Relaxed point defects in MgInI3 (Pnma)

Each is one defect in a periodic cell, named by the atoms that it adds and removes. Nearby atoms may have rearranged, and its site needn't be the most stable one. Unless it was free, the lattice is the bulk crystal's, which may come from another functional.

One I vacancy (I35In12Mg12, charge +1), loosely relaxed in r2SCAN:
59
Lattice="10.4934 0 0 0 12.8919 0 0 0 16.4444" pbc="T T T"
I 3.453 11.901 0.006
I 7.086 1.07 0.105
I 7.06 5.344 0.183
I 7.065 9.696 0.174
Mg 1.55 1.081 0.468
Mg 1.733 5.349 0.897
Mg 1.719 9.689 0.907
I 10.352 3.132 1.727
I 10.346 11.915 1.719
I 10.321 7.517 1.774
In 5.773 3.432 2.8
In 5.207 7.535 2.831
In 5.724 11.557 2.784
I 2.956 5.291 3.474
I 2.893 9.743 3.503
I 8.074 1.074 4.741
I 8.004 5.377 4.676
I 8.067 9.669 4.708
In 0.018 7.498 5.411
In 10.413 3.269 5.506
In 10.439 11.793 5.526
I 4.982 3.209 6.482
I 4.975 7.528 6.496
I 4.99 11.826 6.482
Mg 6.865 1.075 7.348
Mg 6.842 5.381 7.337
Mg 6.861 9.661 7.343
I 1.799 1.076 8.088
I 1.796 5.378 8.128
I 1.788 9.665 8.128
I 8.638 3.243 8.285
I 8.643 7.512 8.251
I 8.64 11.809 8.299
Mg 3.562 3.228 9.088
Mg 3.55 7.524 9.104
Mg 3.559 11.812 9.084
I 5.441 1.074 9.931
I 5.444 5.382 9.933
I 5.444 9.661 9.936
In 10.488 1.079 10.92
In 0.011 5.382 11.036
In 0.003 9.66 11.051
I 2.382 3.222 11.692
I 2.407 7.52 11.733
I 2.376 11.823 11.689
I 7.591 3.262 12.967
I 7.601 11.78 12.965
I 7.601 7.523 13.087
In 5.229 1.071 13.602
In 5.168 5.38 13.603
In 5.161 9.673 13.588
I 0.134 1.074 14.528
I 0.221 5.359 14.776
I 0.224 9.684 14.781
Mg 8.799 3.232 15.557
Mg 8.801 11.809 15.557
Mg 8.867 7.518 15.652
I 3.451 3.142 16.419
I 3.448 7.526 16.361

One I vacancy (I35In12Mg12, charge -1), relaxed in r2SCAN:
59
Lattice="10.4934 0 0 0 12.8919 0 0 0 16.4444" pbc="T T T"
I 7.113 1.07 0.085
I 7.147 5.359 0.089
I 7.142 9.671 0.087
Mg 1.711 5.349 0.848
Mg 1.693 9.685 0.854
Mg 2.095 1.058 1.483
I 10.385 3.186 1.694
I 10.301 7.51 1.677
I 10.36 11.851 1.696
In 4.644 2.645 2.72
In 4.635 12.363 2.724
In 5.262 7.545 2.802
I 2.869 5.338 3.453
I 2.812 9.704 3.474
I 8.08 5.345 4.731
I 8.123 1.081 4.753
I 8.14 9.689 4.753
In 10.449 3.22 5.407
In 10.491 7.493 5.356
In 10.481 11.858 5.409
I 5.006 3.199 6.522
I 5.032 7.532 6.488
I 5.015 11.852 6.512
Mg 6.91 1.081 7.333
Mg 6.91 5.365 7.324
Mg 6.92 9.682 7.326
I 1.835 5.366 8.116
I 1.832 9.676 8.11
I 1.817 1.082 8.158
I 8.649 3.228 8.312
I 8.66 7.521 8.304
I 8.648 11.821 8.308
Mg 3.576 3.21 9.089
Mg 3.559 7.524 9.073
Mg 3.572 11.84 9.076
I 5.478 1.077 9.917
I 5.467 5.386 9.877
I 5.458 9.669 9.873
In 10.488 5.331 11.041
In 10.477 9.705 11.035
In 0.013 1.092 11.272
I 2.456 3.24 11.723
I 2.358 7.523 11.672
I 2.436 11.813 11.701
I 7.772 7.515 12.887
I 7.623 3.24 12.971
I 7.623 11.799 12.964
In 5.235 1.078 13.675
In 5.285 5.419 13.716
In 5.3 9.614 13.723
I 0.236 1.072 14.692
I 0.239 5.354 14.732
I 0.238 9.672 14.733
Mg 8.841 7.513 15.535
Mg 8.873 3.172 15.562
Mg 8.872 11.863 15.558
I 3.47 11.707 16.147
I 3.477 3.316 16.16
I 3.426 7.525 16.356

One Mg vacancy (I36In12Mg11, charge -2), loosely relaxed in r2SCAN:
59
Lattice="10.4934 0 0 0 12.8919 0 0 0 16.4444" pbc="T T T"
I 7.114 5.448 0.084
I 7.118 9.608 0.096
I 7.085 1.075 0.169
Mg 1.68 5.3 0.84
Mg 1.69 9.745 0.84
I 10.277 3.326 1.68
I 10.334 7.523 1.666
I 10.292 11.732 1.675
In 5.046 3.073 2.744
In 5.042 11.984 2.736
In 5.282 7.51 2.789
I 2.856 5.386 3.484
I 2.877 9.662 3.484
I 2.747 1.085 3.635
I 8.128 1.074 4.711
I 8.093 5.394 4.744
I 8.077 9.646 4.737
In 0.156 3.174 5.044
In 0.14 11.849 5.039
In 10.458 7.525 5.393
I 5.062 3.223 6.523
I 5.054 7.519 6.514
I 5.061 11.818 6.522
Mg 6.982 1.073 7.36
Mg 6.951 5.335 7.37
Mg 6.948 9.704 7.371
I 1.825 1.074 8.131
I 1.824 5.363 8.114
I 1.822 9.677 8.115
I 8.693 3.221 8.322
I 8.69 7.521 8.34
I 8.694 11.817 8.317
Mg 3.569 3.185 9.089
Mg 3.567 7.522 9.077
Mg 3.565 11.852 9.086
I 5.494 1.072 9.947
I 5.456 5.373 9.939
I 5.456 9.667 9.941
In 10.451 5.332 11.038
In 10.431 9.714 11.048
In 10.395 1.079 11.378
I 2.418 3.227 11.723
I 2.313 7.523 11.66
I 2.406 11.82 11.714
I 7.755 7.527 12.897
I 7.501 3.243 13.062
I 7.509 11.809 13.056
In 5.064 1.081 13.925
In 5.169 5.449 13.851
In 5.168 9.607 13.869
I 0.169 1.077 14.669
I 0.248 5.366 14.658
I 0.252 9.685 14.656
Mg 8.882 7.528 15.505
Mg 8.865 3.199 15.588
Mg 8.867 11.849 15.586
I 3.553 3.381 16.259
I 3.554 11.679 16.25
I 3.429 7.524 16.376

One Mg vacancy (I36In12Mg11, charge -1, atomic moments summing to 0.6 μB), relaxed in r2SCAN:
59
Lattice="10.4934 0 0 0 12.8919 0 0 0 16.4444" pbc="T T T"
I 7.102 5.413 0.108
I 7.124 9.605 0.09
I 7.043 1.108 0.215
Mg 1.593 5.367 0.864
Mg 1.678 9.767 0.888
I 10.299 3.332 1.723
I 10.303 7.53 1.698
I 10.262 11.75 1.699
In 4.615 3.122 2.476
In 5.289 11.692 2.578
In 5.378 7.665 2.738
I 3.069 1.027 3.549
I 2.981 5.357 3.504
I 2.834 9.647 3.518
I 7.979 1.092 4.655
I 8.035 5.391 4.722
I 8.121 9.653 4.753
In 10.438 11.903 5.129
In 10.384 3.191 5.208
In 10.452 7.495 5.414
I 5.057 7.538 6.532
I 5.059 11.8 6.544
I 5.047 3.237 6.552
Mg 6.938 1.076 7.347
Mg 6.928 5.352 7.37
Mg 6.94 9.707 7.39
I 1.871 1.076 8.142
I 1.858 5.365 8.131
I 1.844 9.678 8.111
I 8.705 3.224 8.256
I 8.686 7.519 8.316
I 8.711 11.84 8.252
Mg 3.59 3.19 9.107
Mg 3.579 7.531 9.09
Mg 3.592 11.85 9.093
I 5.518 1.082 9.948
I 5.478 5.392 9.95
I 5.477 9.665 9.95
In 10.488 5.317 11.019
In 0.013 9.733 11.028
In 10.43 1.076 11.381
I 2.438 3.22 11.738
I 2.331 7.523 11.671
I 2.449 11.819 11.732
I 7.724 7.526 12.928
I 7.567 3.23 13.059
I 7.524 11.81 13.084
In 5.296 5.475 13.681
In 5.128 1.054 13.778
In 5.153 9.64 13.813
I 0.162 1.084 14.699
I 0.245 5.354 14.712
I 0.234 9.673 14.734
Mg 8.869 7.51 15.533
Mg 8.875 3.184 15.635
Mg 8.88 11.874 15.626
I 3.483 3.352 16.279
I 3.553 11.65 16.263
I 3.399 7.505 16.432

One In vacancy (I36In11Mg12, charge -1), relaxed in r2SCAN:
59
Lattice="10.4934 0 0 0 12.8919 0 0 0 16.4444" pbc="T T T"
I 7.033 5.382 0.122
I 7.04 9.654 0.132
I 7.019 1.072 0.175
Mg 1.606 1.077 0.844
Mg 1.641 5.367 0.871
Mg 1.644 9.672 0.87
I 10.247 3.235 1.712
I 10.248 7.521 1.686
I 10.249 11.807 1.713
In 5.226 3.217 2.787
In 5.247 7.511 2.777
In 5.233 11.829 2.781
I 2.819 1.074 3.456
I 2.835 5.373 3.471
I 2.842 9.667 3.468
I 8.132 1.071 4.705
I 8.113 5.364 4.705
I 8.105 9.663 4.701
In 10.48 7.515 5.419
In 0.036 3.215 5.487
In 0.031 11.813 5.463
I 5.055 3.224 6.488
I 5.043 7.512 6.479
I 5.058 11.816 6.486
Mg 6.969 1.069 7.302
Mg 6.959 5.359 7.313
Mg 6.956 9.666 7.308
I 1.863 5.36 8.134
I 1.865 9.681 8.138
I 1.864 1.067 8.153
I 8.696 3.225 8.277
I 8.708 7.517 8.266
I 8.701 11.805 8.267
Mg 3.59 3.177 9.101
Mg 3.605 7.522 9.079
Mg 3.602 11.863 9.101
I 5.555 1.069 9.874
I 5.512 5.386 9.875
I 5.513 9.647 9.87
In 0.146 5.158 11.116
In 0.147 9.889 11.113
I 2.417 7.517 11.691
I 2.593 3.218 11.754
I 2.597 11.82 11.75
I 7.539 3.225 13.017
I 7.657 7.52 12.951
I 7.538 11.818 13.016
In 5.072 1.071 13.57
In 5.17 5.396 13.561
In 5.158 9.648 13.557
I 0.144 1.073 14.746
I 0.172 5.355 14.756
I 0.171 9.683 14.758
Mg 8.743 3.198 15.591
Mg 8.756 7.522 15.558
Mg 8.74 11.84 15.592
I 3.38 3.23 16.338
I 3.378 7.521 16.348
I 3.378 11.814 16.332

One interstitial I atom (I37In12Mg12, charge +1), loosely relaxed in r2SCAN:
61
Lattice="10.4934 0 0 0 12.8919 0 0 0 16.4444" pbc="T T T"
I 3.372 7.546 0.005
I 7.093 1.071 0.112
I 3.504 3.338 0.069
I 3.621 11.676 0.131
I 6.944 5.49 0.267
I 6.961 9.592 0.287
Mg 1.643 5.418 0.949
Mg 1.608 9.639 0.988
Mg 1.821 1.197 1.149
I 10.273 3.175 1.628
I 10.307 11.893 1.7
I 10.228 7.531 1.816
In 5.326 3.325 2.976
In 5.176 7.507 3.008
In 5.4 11.746 3.104
I 2.942 1.076 3.644
I 2.748 5.366 3.594
I 2.777 9.684 3.601
I 8.096 1.063 4.704
I 8.116 5.374 4.707
I 8.113 9.644 4.703
In 0.031 11.785 5.341
In 0.018 3.239 5.389
In 0.085 7.502 5.378
I 5.106 3.239 6.476
I 5.056 7.504 6.487
I 5.117 11.76 6.475
Mg 6.978 1.062 7.331
Mg 6.958 5.389 7.322
Mg 6.979 9.6 7.325
I 1.959 1.06 7.868
I 1.844 9.617 8.049
I 1.842 5.355 8.1
I 8.712 3.227 8.273
I 8.715 7.49 8.299
I 8.723 11.772 8.263
Mg 3.662 3.23 9.018
Mg 3.625 11.765 8.977
Mg 3.603 7.501 9.078
I 5.512 1.029 9.882
I 5.504 5.384 9.903
I 5.499 9.648 9.906
In 0.061 1.029 10.411
In 10.454 9.599 10.88
In 0.088 5.307 10.989
I 2.346 11.755 11.466
I 2.48 3.167 11.58
I 2.403 7.503 11.685
I 7.198 3.441 13.039
I 7.525 7.544 13.064
I 7.55 11.723 13.069
In 5.12 9.642 13.609
In 5.147 0.996 13.664
I 9.886 1.845 13.725
In 4.926 5.62 13.747
I 0.128 5.506 14.811
I 0.142 9.659 14.818
I 1.533 0.439 14.852
Mg 8.564 3.476 15.698
Mg 8.749 7.557 15.662
Mg 8.597 11.601 15.717

One interstitial I atom (I37In12Mg12, charge -1), relaxed in r2SCAN:
61
Lattice="10.4934 0 0 0 12.8919 0 0 0 16.4444" pbc="T T T"
I 3.37 3.165 0.08
I 3.362 7.468 0.053
Mg 1.588 0.967 0.89
Mg 1.567 5.295 0.925
Mg 1.568 9.633 0.88
I 10.105 3.135 1.592
I 10.108 7.421 1.554
I 10.08 11.721 1.58
I 5.81 11.453 2.816
In 5.543 4.766 2.884
In 5.306 8.368 2.901
In 5.638 1.486 3.005
I 2.438 0.973 3.602
I 2.452 5.304 3.635
I 2.382 9.524 3.622
I 8.278 5.283 4.812
I 8.354 0.983 4.916
I 8.427 9.512 4.973
In 0.399 3.129 5.372
In 0.337 7.417 5.527
In 0.368 11.7 5.481
I 5.143 3.124 6.511
I 5.152 7.437 6.521
I 5.155 11.73 6.643
Mg 7.065 0.966 7.444
Mg 7.068 5.27 7.366
Mg 7.086 9.586 7.437
I 1.912 0.998 8.132
I 1.916 5.25 8.123
I 1.9 9.572 8.116
I 8.734 3.142 8.429
I 8.738 7.386 8.477
I 8.762 11.733 8.501
Mg 3.651 3.124 9.094
Mg 3.625 7.426 9.063
Mg 3.665 11.732 9.099
I 5.504 5.284 9.902
I 5.519 1.012 9.964
I 5.503 9.541 9.95
In 0.041 1.006 11.037
In 10.47 5.247 11.012
In 10.467 9.59 11.038
I 2.388 7.418 11.643
I 2.476 3.139 11.705
I 2.456 11.726 11.673
I 7.755 7.386 12.725
I 7.623 3.147 12.81
I 7.598 11.732 12.845
In 5.251 5.334 13.436
In 5.255 9.5 13.52
In 5.147 0.999 13.582
I 0.193 1.011 14.639
I 0.241 9.585 14.611
I 0.276 5.261 14.651
Mg 8.814 3.129 15.403
Mg 8.877 7.422 15.357
Mg 8.792 11.702 15.434
I 7.059 9.472 16.227
I 7.034 1.015 16.31
I 7.052 5.292 16.277
I 3.228 11.758 16.257

One interstitial Mg atom (I36In12Mg13, charge +2), loosely relaxed in r2SCAN:
61
Lattice="10.4934 0 0 0 12.8919 0 0 0 16.4444" pbc="T T T"
I 3.386 11.81 0.013
I 7.075 5.353 0.174
I 7.113 0.956 0.272
I 7.114 9.793 0.329
Mg 1.712 1.208 0.828
Mg 1.701 9.523 0.842
Mg 1.739 5.368 0.856
I 10.314 3.239 1.725
I 10.31 7.484 1.737
I 10.346 11.816 1.772
Mg 7.636 11.749 2.612
In 5.359 3.289 2.835
In 5.323 7.437 2.846
In 4.726 11.81 2.867
I 2.829 1.078 3.511
I 2.864 5.356 3.497
I 2.81 9.653 3.527
I 8.053 1 4.567
I 8.112 9.689 4.596
I 8.126 5.356 4.69
In 0.075 3.25 5.41
In 0.146 7.385 5.477
In 0.234 11.814 5.684
I 5.014 3.191 6.446
I 5.025 7.524 6.45
I 4.998 11.801 6.451
Mg 6.859 1.047 7.305
Mg 6.926 5.349 7.297
Mg 6.883 9.662 7.294
I 1.808 1.053 8.106
I 1.803 5.358 8.073
I 1.804 9.663 8.105
I 8.669 3.15 8.185
I 8.67 7.548 8.203
I 8.639 11.802 8.233
Mg 3.591 3.228 9.067
Mg 3.587 7.483 9.062
Mg 3.556 11.809 9.096
I 5.453 1.059 9.91
I 5.489 5.358 9.886
I 5.456 9.66 9.904
In 10.479 1.087 11.025
In 10.484 9.648 11.042
In 0.018 5.371 11.052
I 2.408 3.217 11.673
I 2.424 7.505 11.683
I 2.39 11.816 11.708
I 7.634 11.805 12.931
I 7.613 3.175 13.058
I 7.57 7.569 13.099
In 5.07 9.699 13.381
In 5.188 1.04 13.485
In 5.22 5.363 13.657
I 0.222 1.066 14.75
I 0.247 5.362 14.736
I 0.218 9.651 14.758
Mg 8.849 11.807 15.463
Mg 8.85 3.245 15.616
Mg 8.858 7.457 15.629
I 3.496 3.224 16.345
I 3.5 7.512 16.349

One interstitial Mg atom (I36In12Mg13, charge +1, atomic moments summing to 0.4 μB), loosely relaxed in r2SCAN:
61
Lattice="10.4934 0 0 0 12.8919 0 0 0 16.4444" pbc="T T T"
I 3.315 11.882 0.044
I 7.04 5.367 0.123
I 7.08 0.969 0.156
I 7.097 9.716 0.174
Mg 1.602 1.222 0.933
Mg 1.743 5.374 0.859
Mg 1.725 9.56 0.882
I 10.208 3.31 1.706
I 10.308 7.487 1.721
I 10.23 11.792 1.741
Mg 7.572 11.668 2.783
In 5.393 7.589 2.928
In 4.71 12.139 2.919
In 5.277 3.047 2.997
I 2.94 5.391 3.48
I 2.793 9.758 3.546
I 2.365 1.223 3.758
I 7.726 5.332 4.48
I 8.13 1.004 4.584
I 8.199 9.586 4.639
In 0.328 3.625 5.145
In 10.464 7.036 5.283
In 0.324 11.818 5.59
I 4.986 3.139 6.478
I 5.002 7.552 6.476
I 5.059 11.788 6.464
Mg 6.894 5.325 7.229
Mg 6.951 1.043 7.288
Mg 6.939 9.636 7.317
I 1.832 1.042 8.136
I 8.701 3.197 8.085
I 1.843 9.647 8.136
I 1.866 5.342 8.159
I 8.691 7.46 8.153
I 8.69 11.781 8.244
Mg 3.622 3.201 9.12
Mg 3.626 7.491 9.101
Mg 3.597 11.794 9.101
I 5.514 1.043 9.92
I 5.538 5.338 9.877
I 5.511 9.652 9.931
In 0.029 1.08 10.987
In 0.087 5.343 11.049
In 0.058 9.622 11.01
I 2.467 3.184 11.732
I 2.482 7.494 11.724
I 2.411 11.801 11.715
I 7.697 11.793 12.891
I 7.589 3.184 12.997
I 7.607 7.524 13.009
In 5.228 0.998 13.537
In 5.224 9.682 13.503
In 5.212 5.365 13.662
I 0.235 5.364 14.73
I 0.202 1.096 14.767
I 0.244 9.649 14.761
Mg 8.844 11.803 15.46
Mg 8.781 3.248 15.567
Mg 8.827 7.477 15.588
I 3.447 3.186 16.429
I 3.478 7.522 16.369

One interstitial In atom (I36In13Mg12, charge +3), loosely relaxed in r2SCAN:
61
Lattice="10.4934 0 0 0 12.8919 0 0 0 16.4444" pbc="T T T"
I 7.114 5.367 0.139
I 3.375 11.822 0.13
I 7.101 0.966 0.228
I 7.102 9.772 0.235
Mg 1.684 1.276 0.822
Mg 1.69 9.47 0.82
Mg 1.778 5.373 0.853
I 10.32 3.256 1.722
I 10.325 7.49 1.725
I 10.223 11.821 1.803
In 7.356 11.809 2.651
In 5.464 3.385 2.793
In 5.461 7.354 2.792
In 4.507 11.823 2.959
I 2.894 5.372 3.486
I 2.831 9.618 3.543
I 2.828 1.132 3.552
I 8.094 1.085 4.569
I 8.092 9.646 4.57
I 8.143 5.379 4.698
In 0.151 3.352 5.532
In 0.167 7.396 5.558
In 0.231 11.821 5.727
I 5.023 3.215 6.442
I 5.022 7.534 6.442
I 5.014 11.82 6.364
Mg 6.864 1.087 7.282
Mg 6.912 5.372 7.293
Mg 6.863 9.662 7.28
I 1.792 5.371 8.039
I 1.8 1.058 8.061
I 1.794 9.686 8.062
I 8.66 3.181 8.191
I 8.658 7.567 8.199
I 8.606 11.821 8.197
Mg 3.584 3.243 9.043
Mg 3.582 7.502 9.04
Mg 3.497 11.82 9.101
I 5.434 1.051 9.848
I 5.432 9.696 9.846
I 5.475 5.376 9.859
In 10.447 1.108 11.024
In 10.445 9.646 11.018
In 10.481 5.373 11.054
I 2.399 3.227 11.63
I 2.399 7.519 11.63
I 2.356 11.82 11.692
I 7.653 11.816 12.876
I 7.636 3.177 13.053
I 7.62 7.566 13.071
In 5.126 9.69 13.349
In 5.154 1.064 13.364
In 5.233 5.372 13.603
I 0.295 5.374 14.73
I 0.248 1.064 14.772
I 0.247 9.679 14.775
Mg 8.844 11.817 15.401
Mg 8.909 3.283 15.583
Mg 8.91 7.457 15.589
I 3.52 3.223 16.354
I 3.529 7.519 16.354

One interstitial In atom (I36In13Mg12, charge +1), relaxed in r2SCAN:
61
Lattice="10.4934 0 0 0 12.8919 0 0 0 16.4444" pbc="T T T"
I 7.098 1.013 0.024
I 7.038 5.384 0.013
I 3.392 11.864 0.01
Mg 1.597 1.212 0.818
Mg 1.686 5.381 0.818
Mg 1.687 9.583 0.808
I 10.187 3.304 1.62
I 10.262 7.498 1.648
I 10.35 11.812 1.598
In 7.411 11.635 2.729
In 5.253 7.561 2.817
In 5.169 3.093 2.944
In 4.39 12.089 3.09
I 2.924 5.398 3.443
I 2.644 9.602 3.564
I 2.303 1.31 3.672
I 7.932 5.363 4.648
I 8.291 1.113 4.812
I 8.421 9.518 4.907
In 0.064 3.459 5.446
In 0.112 7.209 5.509
In 0.299 11.818 5.719
I 5.04 3.157 6.508
I 5.068 7.535 6.505
I 5.118 11.776 6.504
Mg 6.922 5.34 7.317
Mg 6.976 1.064 7.394
Mg 7.006 9.605 7.429
I 1.839 1.069 8.11
I 1.843 9.624 8.097
I 1.872 5.333 8.162
I 8.689 3.224 8.312
I 8.72 7.433 8.352
I 8.706 11.799 8.387
Mg 3.616 3.199 9.129
Mg 3.609 7.484 9.102
Mg 3.571 11.789 9.088
I 5.476 1.034 9.931
I 5.504 5.345 9.917
I 5.48 9.644 9.938
In 0.007 1.094 11.046
In 10.466 9.622 11.028
In 0.035 5.332 11.075
I 2.476 3.184 11.732
I 2.434 7.505 11.698
I 2.376 11.792 11.67
I 7.736 11.802 12.809
I 7.607 3.197 12.903
I 7.702 7.5 12.863
In 5.255 0.99 13.54
In 5.239 5.392 13.538
In 5.302 9.66 13.465
I 0.267 5.354 14.649
I 0.245 1.104 14.655
I 0.284 9.652 14.654
Mg 8.889 11.809 15.389
Mg 8.795 3.254 15.487
Mg 8.863 7.468 15.475
I 3.471 7.528 16.341
I 3.455 3.21 16.39
I 7.112 9.653 16.372

One interstitial In atom (I36In13Mg12, charge +2, atomic moments summing to 0.7 μB), loosely relaxed in r2SCAN:
61
Lattice="10.4934 0 0 0 12.8919 0 0 0 16.4444" pbc="T T T"
I 7.102 1.015 0.078
I 7.063 5.369 0.112
I 7.1 9.721 0.08
I 3.406 11.823 0.073
Mg 1.652 1.224 0.812
Mg 1.722 5.371 0.84
Mg 1.661 9.523 0.819
I 10.27 3.258 1.703
I 10.276 7.488 1.706
I 10.316 11.818 1.697
In 7.384 11.801 2.695
In 5.374 3.293 2.784
In 5.366 7.435 2.783
In 4.439 11.837 2.994
I 2.92 5.369 3.457
I 2.685 1.166 3.566
I 2.711 9.591 3.564
I 8.194 1.123 4.705
I 8.074 5.371 4.696
I 8.217 9.617 4.717
In 0.113 3.377 5.512
In 0.114 7.359 5.519
In 0.223 11.821 5.688
I 5.042 11.823 6.418
I 5.03 3.206 6.454
I 5.031 7.545 6.452
Mg 6.904 1.096 7.341
Mg 6.907 5.374 7.31
Mg 6.906 9.654 7.342
I 1.808 1.076 8.071
I 1.812 5.373 8.089
I 1.803 9.672 8.068
I 8.676 3.218 8.258
I 8.678 7.529 8.266
I 8.65 11.823 8.276
Mg 3.587 3.241 9.061
Mg 3.584 7.51 9.06
Mg 3.532 11.818 9.076
I 5.442 1.062 9.887
I 5.475 5.376 9.887
I 5.447 9.683 9.887
In 10.477 1.101 11.006
In 10.468 9.651 11.005
In 0.012 5.378 11.058
I 2.42 3.222 11.659
I 2.418 7.532 11.66
I 2.361 11.821 11.668
I 7.715 11.816 12.834
I 7.638 3.211 12.964
I 7.634 7.535 12.974
In 5.252 1.044 13.448
In 5.23 9.695 13.432
In 5.226 5.374 13.593
I 0.261 1.086 14.699
I 0.257 5.375 14.706
I 0.271 9.652 14.707
Mg 8.885 11.813 15.401
Mg 8.852 3.257 15.55
Mg 8.853 7.486 15.557
I 3.486 3.219 16.348
I 3.489 7.522 16.343

I in place of one Mg atom (I37In12Mg11, charge +1), loosely relaxed in r2SCAN:
60
Lattice="10.4934 0 0 0 12.8919 0 0 0 16.4444" pbc="T T T"
I 7.109 9.523 0.053
I 6.974 1.041 0.233
I 7.164 5.489 0.486
Mg 1.721 5.375 0.675
Mg 1.528 9.978 0.954
I 2.138 1.274 1.164
I 0.066 7.587 1.63
I 9.97 11.635 1.814
I 10.053 3.707 1.861
In 5.579 11.505 2.579
In 5.292 7.649 2.937
In 5.999 3.207 3.09
I 3.182 5.218 3.075
I 2.834 9.735 3.472
I 3.326 1.071 3.661
I 8.075 1.055 4.752
I 8.014 5.433 4.812
I 8.074 9.632 4.772
In 10.448 3.255 5.379
In 0.008 11.752 5.355
In 0.027 7.542 5.511
I 4.984 3.216 6.503
I 4.945 7.524 6.49
I 4.983 11.838 6.488
Mg 6.864 9.67 7.342
Mg 6.874 1.062 7.382
Mg 6.832 5.386 7.413
I 1.76 1.065 8.046
I 1.75 5.374 8.052
I 1.755 9.675 8.1
I 8.614 3.223 8.305
I 8.602 7.525 8.334
I 8.625 11.813 8.301
Mg 3.526 11.835 9.046
Mg 3.485 3.21 9.07
Mg 3.501 7.512 9.061
I 5.392 1.079 9.922
I 5.36 5.347 9.894
I 5.406 9.672 9.873
In 10.346 1.068 10.882
In 10.431 5.369 10.898
In 10.416 9.672 10.961
I 2.22 3.197 11.595
I 2.323 7.508 11.649
I 2.279 11.825 11.639
I 7.662 11.835 13.048
I 7.155 7.309 13.138
I 7.259 3.338 13.351
In 4.685 9.752 13.431
In 5.063 0.809 13.754
In 5.54 5.493 14.629
I 0.056 5.374 14.676
I 0.223 9.687 14.664
I 0.263 1.128 14.975
I 3.679 3.583 15.435
Mg 8.987 7.621 15.636
Mg 8.779 11.78 15.652
Mg 8.863 3.116 15.804
I 3.615 7.387 15.861
I 3.676 11.264 16.156

I in place of one Mg atom (I37In12Mg11, charge -1), relaxed in r2SCAN:
60
Lattice="10.4934 0 0 0 12.8919 0 0 0 16.4444" pbc="T T T"
I 7.136 1.093 0.062
Mg 1.939 5.403 0.739
Mg 1.965 9.667 0.717
I 10.403 7.525 1.528
I 10.129 3.915 1.748
I 10.166 11.137 1.759
I 0.103 1.082 2.04
In 5.485 3.365 2.528
In 5.539 11.724 2.535
In 5.345 7.484 2.82
I 3.724 1.082 3.422
I 2.954 5.385 3.413
I 3.015 9.663 3.368
I 7.961 1.065 4.907
I 8.144 5.388 4.924
I 8.13 9.635 4.912
In 10.425 3.128 5.593
In 0.049 7.514 5.61
In 10.41 11.884 5.609
I 4.987 3.265 6.61
I 5.002 7.512 6.552
I 4.985 11.769 6.609
Mg 6.794 1.072 7.461
Mg 6.868 5.353 7.455
Mg 6.864 9.673 7.452
I 1.764 5.346 8.125
I 1.76 9.68 8.122
I 1.779 1.068 8.181
I 8.62 3.202 8.426
I 8.639 7.514 8.44
I 8.614 11.828 8.428
Mg 3.524 3.21 9.131
Mg 3.483 7.516 9.088
Mg 3.523 11.819 9.127
I 5.404 1.071 9.993
I 5.383 5.401 9.968
I 5.383 9.629 9.965
In 10.341 5.326 11.1
In 10.336 9.714 11.098
In 10.405 1.07 11.34
I 2.25 7.52 11.645
I 2.403 3.217 11.741
I 2.41 11.819 11.738
I 7.842 7.525 12.72
I 7.549 3.227 12.871
I 7.526 11.827 12.879
In 5.181 5.424 13.614
In 5.177 9.625 13.635
In 4.996 1.093 13.781
I 0.323 5.342 14.592
I 0.319 9.708 14.595
I 0.154 1.076 14.672
Mg 8.976 7.525 15.322
Mg 8.84 3.245 15.383
Mg 8.828 11.81 15.387
I 3.58 3.36 16.186
I 3.584 7.522 16.219
I 3.604 11.708 16.155
I 7.16 5.48 16.281
I 7.16 9.573 16.294

I in place of one Mg atom (I37In12Mg11, charge -3), relaxed in r2SCAN:
60
Lattice="10.4934 0 0 0 12.8919 0 0 0 16.4444" pbc="T T T"
Mg 1.551 5.26 0.841
Mg 1.574 9.761 0.832
I 10.096 3.319 1.481
I 10.168 7.511 1.492
I 10.101 11.683 1.479
In 5.327 4.146 2.466
In 5.343 11.131 2.456
In 5.044 7.533 2.919
I 5.37 1.223 2.989
I 2.528 9.649 3.547
I 2.459 5.417 3.563
I 1.802 1.03 4.019
I 7.983 5.388 4.797
I 7.935 9.649 4.784
I 8.42 1.069 5.19
In 10.348 7.546 5.338
In 0.294 3.205 5.527
In 0.256 11.78 5.511
I 4.967 3.214 6.587
I 4.926 7.518 6.551
I 4.963 11.854 6.568
Mg 6.854 5.341 7.38
Mg 6.841 9.713 7.375
Mg 6.918 1.082 7.512
I 1.705 1.076 8.195
I 1.752 5.422 8.155
I 1.76 9.623 8.153
I 8.568 7.531 8.346
I 8.53 3.3 8.568
I 8.526 11.748 8.566
Mg 3.466 3.247 9.085
Mg 3.486 7.521 9.134
Mg 3.465 11.807 9.074
I 5.358 5.401 9.944
I 5.358 9.65 9.935
I 5.336 1.072 9.97
In 10.301 9.65 11.031
In 10.311 5.388 11.053
In 10.273 1.074 11.268
I 2.32 3.249 11.674
I 2.309 7.524 11.706
I 2.305 11.793 11.66
I 7.695 7.51 12.701
I 7.585 3.249 12.803
I 7.609 11.749 12.783
In 5.214 1.035 13.61
In 5.02 5.369 13.73
In 5.077 9.628 13.707
I 0.299 1.064 14.502
I 0.286 5.376 14.53
I 0.287 9.634 14.526
Mg 8.901 7.507 15.275
Mg 8.964 11.844 15.347
Mg 8.952 3.144 15.354
I 7.144 1.028 16.159
I 7.122 5.429 16.192
I 7.114 9.572 16.206
I 3.511 11.615 16.235
I 3.52 3.439 16.255
I 3.354 7.514 16.421
